Relaxed structures: amorphous Zn49Si30In21 oxide

A learned potential made each cell by melting and quenching, and DFT then relaxed it at 0 K.

A cell of the glass, with its volume free (In8O56Si12Zn20), relaxed in r2SCAN+rVV10:
96
Lattice="10.619 0 0 0 10.619 0 0 0 10.619" pbc="T T T"
In 2.255 1.109 0.025
Si 5.81 7.457 0.236
O 9.709 7.518 0.168
Si 4.749 3.503 0.278
Si 8.869 3.89 0.28
O 10.409 4.559 0.323
O 2.272 5.099 0.254
O 6.238 2.895 0.483
O 1.15 9.698 0.63
O 8.217 10.405 0.596
O 3.703 2.384 0.813
O 6.958 6.644 0.998
Zn 6.883 1.176 1.117
Zn 8.247 8.48 1.096
In 9.875 0.85 1.175
O 4.771 8.16 1.282
O 4.663 4.741 1.436
Si 4.292 9.718 1.417
O 0.986 1.803 1.466
Zn 0.007 6.212 1.576
O 8.462 4.208 1.789
O 5.356 0.171 2.032
Si 1.461 9.233 2.145
In 6.618 4.851 2.192
O 1.33 7.668 2.446
O 2.987 9.789 2.425
Zn 4.465 1.836 2.595
O 8.085 1.298 2.811
Zn 3.217 4.751 2.777
O 1.252 4.901 2.767
Zn 1.219 2.988 2.906
O 0.289 10.153 2.944
O 7.863 8.504 3.033
O 9.646 6.548 3.285
O 5.973 2.952 3.353
O 3.105 2.757 3.59
O 7.076 6.019 3.909
Si 8.284 7.164 3.902
Si 7.215 2.077 3.984
Zn 7.876 10.14 3.971
O 0.056 1.996 4.146
In 1.027 6.393 4.226
Si 0.156 0.396 4.355
O 3.159 5.651 4.625
O 7.991 3.205 4.845
O 6.727 0.799 4.9
O 1.592 0.103 5.082
O 9.501 10.407 5.14
Zn 9.827 3.368 5.247
Zn 3.598 2.227 5.277
Zn 6.829 4.721 5.358
O 8.529 7.639 5.445
O 1.122 8.017 5.576
O 0.015 5.167 5.698
Si 3.601 5.192 6.12
Si 1.764 9.438 6.092
O 5.193 4.986 6.385
O 2.823 3.757 6.543
O 3.27 9.291 6.519
Zn 9.145 6.187 6.603
Zn 9.433 9.033 6.613
O 4.581 1.646 6.681
Zn 6.277 0.79 6.831
O 7.811 4.884 7.029
O 10.2 2.774 7.146
Zn 0.987 4.168 7.097
O 3.096 6.255 7.242
O 0.683 9.845 7.302
Zn 1.311 7.066 7.411
O 5.732 9.6 7.84
O 10.073 7.423 7.925
In 0.648 1.27 8.017
Zn 8.277 3.299 7.993
Zn 6.176 5.606 8.043
O 7.374 1.677 8.111
Zn 3.83 2.613 8.114
O 7.268 7.213 8.166
O 8.33 9.559 8.19
Si 6.955 8.766 8.506
In 3.707 9.643 8.471
O 2.68 0.914 8.563
O 0.993 5.285 8.67
O 2.224 8.07 9.036
Zn 8.393 0.629 9.296
Zn 8.837 6.501 9.326
O 4.427 3.98 9.351
In 3.154 6.154 9.373
O 1.356 2.853 9.487
In 0.247 8.834 9.514
O 10.367 0.286 9.581
O 8.22 4.676 9.615
O 5.102 6.655 9.63
Si 1.117 4.352 10.018
O 6.603 8.72 10.138
O 3.861 10.215 10.543
O 8.953 2.326 10.552

A cell of the glass, with its volume free (In10O59Si12Zn20), relaxed in r2SCAN+rVV10:
101
Lattice="10.9095 0 0 0 10.9095 0 0 0 10.9095" pbc="T T T"
O 10.175 2.523 0.142
Zn 4.202 3.125 0.071
O 7.386 3.591 0.075
O 4.689 5.126 0.173
Zn 7.882 0.258 0.324
O 0.095 8.552 0.284
Zn 1.433 9.939 0.34
O 4.49 7.678 0.381
Zn 6.417 8.56 0.628
O 1.258 0.857 0.854
O 8.457 9.188 1.182
Si 10.746 1.588 1.285
O 8.7 5.279 1.351
O 1.948 6.069 1.428
Zn 0.184 6.846 1.382
Si 7.659 4.088 1.607
Zn 2.95 7.627 1.672
O 9.667 0.537 1.844
Zn 5.221 6.096 1.928
O 6.909 0.703 2.014
O 4.133 2.269 1.974
O 2.134 9.328 2.109
O 6.632 7.508 2.237
Zn 2.384 1.598 2.284
O 6.296 4.548 2.382
O 8.337 2.889 2.483
O 0.54 2.454 2.577
Zn 8.48 6.766 2.562
Zn 5.105 0.749 2.802
O 10.13 7.67 2.862
In 9.481 9.664 3.029
Si 7.657 1.59 3.19
Zn 5.026 3.427 3.283
O 4.075 7.093 3.26
Si 1.904 9.874 3.627
O 2.81 0.34 3.794
O 10.19 4.412 3.801
In 6.064 8.513 3.943
Si 0.343 3.205 4.026
O 6.412 2.199 4.1
O 0.368 10.234 4.075
O 8.524 0.664 4.217
O 5.424 10.472 4.304
O 1.865 3.723 4.36
O 8.226 6.072 4.445
O 2.534 8.755 4.616
O 8 9.044 4.632
Si 3.578 7.508 4.787
Si 9.193 4.903 4.996
O 4.321 3.57 5.052
O 10.812 2.345 5.281
Zn 10.384 0.54 5.385
O 4.944 7.933 5.539
Si 2.824 3.318 5.626
O 2.858 6.373 5.662
Zn 8.385 7.535 5.706
In 3.984 0.155 5.767
O 8.303 3.793 5.842
In 7.371 10.788 5.948
In 6.214 3.215 6.149
O 10.24 5.401 6.174
O 2.736 1.821 6.263
Zn 1.151 5.913 6.33
O 5.764 5.221 6.636
O 5.745 1.216 6.679
O 9.247 0.149 6.863
O 2.445 4.212 6.975
Zn 3.998 5.64 7.124
O 3.088 9.806 7.155
Zn 9.681 3.753 7.299
O 8.262 7.221 7.495
O 6.462 9.753 7.514
O 0.814 7.19 7.742
In 7.117 5.541 8.15
O 10.827 2.755 8.322
O 1.1 0.397 8.381
In 1.977 2.458 8.358
O 6.654 3.469 8.375
Si 2.519 10.537 8.486
In 9.916 0.932 8.675
Zn 2.27 7.79 8.705
Zn 7.261 8.556 8.746
In 5.608 0.278 8.801
O 8.977 4.866 8.822
In 10.042 6.684 8.757
O 3.561 0.831 8.857
O 3.622 6.431 8.942
O 7.895 1.41 9.467
O 6.191 6.819 9.537
Si 6.909 2.666 9.747
O 2.474 9.408 9.68
O 8.806 7.959 9.864
O 2.543 3.432 10.087
O 5.533 1.949 10.216
Si 4.717 6.485 10.17
O 9.609 10.497 10.169
O 6.491 9.933 10.277
O 0.063 5.786 10.474
Zn 9.738 4.292 10.586
Zn 1.815 4.989 10.789
Si 9.512 9.037 10.833

A cell of the glass, with its volume free (In8O58Si13Zn20), relaxed in r2SCAN+rVV10:
99
Lattice="10.625 0 0 0 10.625 0 0 0 10.625" pbc="T T T"
In 6.829 6.806 0.344
O 3.252 9.363 0.28
In 9.021 9.619 0.311
O 8.367 4.371 0.525
Si 1.082 5.873 0.477
O 2.672 6.18 0.462
O 5.6 0.197 0.615
Zn 5.698 3.338 0.666
In 0.966 2.535 0.939
O 8.375 7.883 1.144
O 3.87 3.01 1.191
O 5.377 8.247 1.207
Si 4.591 9.663 1.176
Zn 1.624 9.881 1.287
Zn 3.562 4.835 1.828
Si 8.434 3.49 1.871
O 0.498 6.189 1.935
O 9.738 2.539 2.084
O 6.932 2.877 2.107
O 1.471 1.044 2.196
O 8.825 10.414 2.173
O 6.682 6.118 2.387
Zn 3.334 1.779 2.636
O 4.044 10.337 2.564
Zn 2.02 7.003 2.946
Zn 8.148 8.668 2.946
O 3.768 6.348 3.014
Zn 5.301 7.374 3.013
O 1.367 8.827 3.025
O 8.643 4.515 3.175
O 2.468 3.916 3.274
In 10.139 0.741 3.384
Zn 10.233 5.633 3.556
Si 7.507 5.62 3.679
Zn 6.098 2.928 3.844
O 6.332 8.838 3.915
O 8.599 6.778 4.164
O 4.333 2.11 4.28
Zn 4.516 9.56 4.252
O 6.378 4.831 4.547
O 1.197 5.834 4.557
Si 1.523 9.177 4.623
O 1.219 0.151 4.72
O 7.465 1.827 4.746
Si 2.339 4.681 4.699
O 9.004 9.693 4.652
O 9.971 1.979 5.135
O 3.039 8.768 5.149
In 7.137 10.387 5.172
O 3.524 5.516 5.616
O 0.665 8.259 5.617
O 5.161 0.144 5.758
Si 4.424 1.612 5.828
Si 8.567 2.539 5.761
O 2.046 3.542 5.823
O 8.554 4.114 5.925
In 9.269 8.045 5.906
In 1.167 1.685 6.114
Zn 5.204 4.729 6.058
O 5.315 2.764 6.513
O 7.529 7.025 6.626
In 2.945 7.236 6.731
O 3.155 1.211 6.812
O 5.178 8.278 6.96
O 7.572 9.476 7.079
O 8.195 1.894 7.242
Zn 7.952 5.291 7.26
Zn 4.163 9.853 7.532
O 1.296 6.028 7.633
Si 6.68 8.098 7.55
Zn 2.036 4.243 7.716
O 0.085 0.34 7.915
O 0.709 2.802 7.881
O 6.066 4.806 7.898
O 10.027 7.942 7.94
Zn 8.709 0.181 7.983
Zn 6.589 2.79 7.955
O 2.627 8.754 8.173
O 9.449 5.349 8.482
Si 10.593 6.507 8.456
O 3.999 6.42 8.551
O 5.056 0.511 8.708
O 3.727 3.832 8.733
Zn 0.842 9.226 8.661
Si 0.526 1.579 8.937
Zn 3.611 1.884 8.915
Si 4.789 5.081 8.96
O 6.79 7.745 9.108
O 7.677 10.587 9.619
Zn 9.557 3.909 9.748
Si 6.232 0.68 9.848
O 1.929 1.452 9.768
O 6.455 2.301 9.806
Zn 3.264 7.685 9.882
O 10.011 2.007 9.999
O 0.401 6.844 9.99
O 5.479 5.175 10.446
O 0.348 9.773 10.445
O 0.79 4.335 10.618

A cell of the glass, with its volume free (In8O56Si12Zn20), relaxed in r2SCAN+rVV10:
96
Lattice="10.6038 0 0 0 10.6038 0 0 0 10.6038" pbc="T T T"
O 0.709 10.364 0.049
O 9.812 7.034 0.109
O 7.624 5.769 0.23
O 4.578 4.761 0.388
O 7.894 2.312 0.64
O 6.442 8.433 0.565
Zn 2.568 8.728 0.62
O 8.721 9.914 0.552
O 3.258 2.514 0.665
Zn 10.285 8.811 0.75
In 5.669 6.499 0.881
O 3.431 10.411 1.04
O 2.028 4.929 1.128
Si 9.026 5.997 1.091
Si 3.37 4.032 1.227
In 1.684 1.169 1.291
O 9.918 4.684 1.333
O 6.064 0.545 1.493
O 3.988 7.592 1.514
Si 6.996 1.826 1.863
O 1.124 8.154 1.957
Zn 7.584 9.485 1.974
Zn 2.339 6.641 2.163
O 10.272 1.709 2.266
Zn 4.76 9.316 2.299
O 5.954 2.971 2.381
O 8.695 6.663 2.563
O 6.186 5.98 2.843
O 3.615 3.897 2.875
Zn 10.018 3.669 2.961
O 7.869 1.4 3.224
O 9.427 9.847 3.183
Si 9.42 0.838 3.376
O 2.022 1.205 3.401
O 6.4 9.086 3.377
O 8.185 4.224 3.526
Si 7.663 5.751 3.453
Si 4.886 3.132 3.587
Zn 0.257 8.71 3.581
O 3.09 6.372 3.979
O 3.739 9.694 4.01
O 4.504 1.655 4.141
Si 3.261 0.606 4.244
Zn 4.965 6.053 4.349
Zn 2.185 4.808 4.45
O 0.517 3.929 4.575
O 5.497 4.08 4.745
O 9.945 1.241 4.857
Zn 7.269 3.161 4.952
O 7.59 6.31 4.992
O 1.115 8.133 5.051
Zn 3.042 8.076 5.055
Zn 1.137 2.11 5.167
In 6.203 9.386 5.35
O 5.08 7.574 5.617
O 2.596 0.647 5.777
O 2.92 3.823 5.995
O 7.109 1.715 6.203
O 8.619 4.083 6.219
Si 8.185 5.65 6.34
O 7.999 9.558 6.459
In 9.059 1.575 6.711
Zn 0.544 7.617 6.724
O 4.905 10.5 6.682
O 9.52 6.445 6.821
In 0.048 4.427 6.901
O 1.626 5.859 6.993
O 2.897 8.808 7.025
Si 3.307 10.384 7.018
O 0.365 2.344 7.095
Zn 5.592 6.775 7.242
Si 2.816 4.761 7.294
O 7.18 5.812 7.604
Zn 5.996 1.23 7.68
O 4.127 5.59 7.859
O 10.284 8.944 7.893
Si 8.748 9.496 7.888
O 2.68 0.429 8.391
O 8.862 0.441 8.474
Zn 3.422 7.524 8.538
Zn 1.62 2.095 8.636
O 2.49 3.852 8.624
O 7.857 8.451 8.846
O 10.075 4.741 8.889
Zn 1.242 9.613 8.931
O 5.205 2.304 9.01
In 8.759 6.34 9.008
O 5.349 7.694 8.985
Zn 4.499 4.006 9.187
O 5.968 10.321 9.239
O 1.983 7.957 9.594
Si 6.386 8.818 9.599
O 0.603 2.335 10.3
Zn 0.565 4.319 10.426
In 4.751 0.965 10.507
In 9.453 1.136 10.556

A cell of the glass, with its volume free (In8O56Si12Zn20), relaxed in r2SCAN+rVV10:
96
Lattice="10.597 0 0 0 10.597 0 0 0 10.597" pbc="T T T"
O 5.321 0.278 0.05
Si 6.103 9.435 0.256
In 10.582 4.768 0.4
Zn 10.287 10.001 0.405
O 1.339 3.108 0.536
In 5.822 3.231 0.528
O 7.613 2.004 0.78
O 3.71 4.313 0.793
Zn 4.392 6.916 0.778
O 1.665 10.09 0.845
O 2.531 7.686 1.215
Si 2.667 3.228 1.439
Zn 8.525 8.082 1.426
O 3.556 1.863 1.488
O 6.695 8.931 1.685
O 0.331 6.022 1.924
Si 2.383 9.117 1.975
O 8.333 6.318 2.149
O 9.56 9.569 2.154
O 3.848 9.9 2.16
O 6.251 3.724 2.519
O 4.948 6.402 2.482
Si 4.086 0.867 2.672
O 5.649 1.013 2.932
O 2.183 3.72 2.913
Zn 6.66 5.616 2.884
Si 9.688 5.841 2.955
O 9.708 1.496 3.113
In 7.527 2.206 3.227
O 9.502 4.261 3.374
In 3.528 5.306 3.411
O 1.765 9.179 3.448
Zn 6.16 9.732 3.429
Si 9.397 10.52 3.444
Zn 0.332 2.948 3.651
O 7.836 0.02 3.99
O 3.135 1.121 3.962
O 9.851 6.64 4.349
O 2.341 6.634 4.363
Zn 0.47 8.061 4.372
O 10.12 9.782 4.706
O 6.959 5.706 4.849
O 4.799 9.694 5.034
O 4.16 4.216 5.1
O 7.566 2.96 5.213
Zn 8.741 4.943 5.246
In 2.693 10.084 5.2
O 1.176 2.581 5.329
Zn 3.152 2.579 5.294
Zn 6.039 4.008 5.449
Si 2.491 6.901 5.945
O 1.734 8.358 6.087
O 6.914 8.608 6.061
In 8.62 10.079 6.191
O 9.602 1.341 6.388
Zn 6.675 6.735 6.421
Si 5.727 9.696 6.383
O 4.033 7.024 6.513
Si 0.567 1.715 6.575
O 1.454 0.329 6.702
O 6.709 0.401 6.693
O 4.024 1.787 6.837
O 1.868 5.708 6.822
Zn 8.459 2.831 7.034
O 9.278 4.586 6.996
Zn 3.866 4.961 6.952
O 5.826 4.903 7.427
Zn 0.453 4.718 7.643
O 9.597 8.994 7.642
Zn 0.87 9.231 7.683
O 4.86 9.599 7.767
O 0.667 2.692 7.872
Si 3.77 2.31 8.332
O 3.121 3.788 8.314
Zn 4.033 7.889 8.324
O 7.023 6.908 8.43
In 6.339 0.691 8.739
O 7.97 1.945 8.73
Si 6.072 5.647 8.884
Zn 8.486 8.13 8.945
O 2.247 8.664 8.98
O 2.779 1.311 9.207
O 5.175 2.411 9.183
O 4.51 6.206 9.317
O 1.118 5.709 9.544
Zn 0.97 1.945 9.598
Zn 2.927 5.063 9.709
O 7.305 9.562 9.753
O 9.307 3.659 10.033
In 3.348 10.142 10.066
Si 8.709 2.174 10.175
O 6.584 4.877 10.176
O 9.958 1.105 10.277
Zn 1.131 7.557 10.284
O 4.842 8.492 10.379
O 9.822 8.135 10.452

A cell of the glass, with its volume free (In10O59Si12Zn20), relaxed in r2SCAN+rVV10:
101
Lattice="10.761 0 0 0 10.761 0 0 0 10.761" pbc="T T T"
Si 1.644 6.723 0.044
Si 1.482 3.854 0.127
O 2.44 2.484 0.155
O 7.914 8.098 0.247
Zn 4.435 9.915 0.397
O 4.824 1.088 0.518
O 5.942 6.103 0.579
O 0.121 6.589 0.596
Si 4.005 2.455 0.843
Si 8.446 3.158 0.86
O 8.774 4.799 0.859
O 2.574 7.548 1.083
O 9.713 2.234 1.247
O 7.891 10.617 1.163
Zn 4.214 6.382 1.263
Zn 6.419 1.026 1.68
O 0.96 3.972 1.659
Zn 6.705 7.494 1.742
In 1.633 9.45 1.74
O 7.244 2.796 1.927
O 5.343 8.972 1.967
O 10.034 9.044 1.969
In 9.559 0.298 2.266
In 10.269 5.442 2.348
O 0.848 0.531 2.444
O 3.89 2.654 2.45
O 3.294 10.209 2.888
Zn 10.743 2.563 2.998
O 4.137 5.536 2.953
Si 4.824 9.804 3.265
O 5.743 0.394 3.426
In 2.643 4.232 3.358
Si 10.148 8.418 3.479
O 6.811 6.917 3.572
O 9.543 6.919 3.622
O 1.009 8.43 3.625
Zn 2.295 0.865 3.751
Zn 7.931 2.824 3.827
O 9.478 4.022 3.758
O 1.021 5.459 3.92
O 9.12 1.296 4.037
Zn 5.761 5.385 3.969
O 1.504 2.63 4.122
Zn 5.006 2.044 4.286
O 9.28 9.195 4.644
O 6.335 3.418 4.69
O 4.767 8.949 4.667
Zn 1.488 7.071 4.874
Zn 7.872 7.643 4.941
O 3.59 1.25 5.344
In 10.296 4.95 5.443
O 3.296 4.14 5.466
O 3.36 6.772 5.493
Zn 9.493 0.22 5.58
Si 3.82 8.328 5.805
O 2.299 8.996 5.829
O 0.867 0.522 5.956
O 5.496 5.551 6.053
In 2.009 2.488 6.156
Si 3.91 5.398 6.275
O 8.471 5.739 6.256
O 0.673 6.404 6.58
In 6.897 4.109 6.684
Si 1.575 10.098 6.779
O 0.456 3.691 6.856
O 7.508 7.986 7.019
Zn 4.176 0.884 7.209
O 5.925 0.297 7.295
O 8.46 2.85 7.315
O 4.41 8.317 7.261
O 8.906 0.121 7.461
Si 8.084 6.588 7.635
O 0.311 9.454 7.692
O 3.378 5.236 7.819
O 2.684 10.391 7.918
Zn 1.42 5.061 7.961
Zn 0.198 7.542 8.027
O 2.899 2.177 8.091
In 6.098 9.14 8.149
Zn 10.127 2.873 8.309
O 5.838 3.177 8.258
In 7.242 1.481 8.395
O 7.035 5.658 8.427
Si 10.07 10.546 8.523
Zn 4.009 3.573 8.748
O 9.327 6.812 8.666
O 0.151 1.114 8.894
Zn 3.132 8.714 9.076
O 1.681 7.349 9.298
Zn 2.048 0.905 9.517
O 7.161 10.354 9.545
O 0.556 3.961 9.563
O 4.891 8.711 9.788
O 9.634 9.782 9.9
O 7.828 2.884 10.129
In 6.42 4.562 10.09
Zn 9.063 6.585 10.581
Si 8.145 9.655 10.629
O 4.623 3.648 10.684
O 2.399 5.242 10.741
O 2.443 10.103 10.65
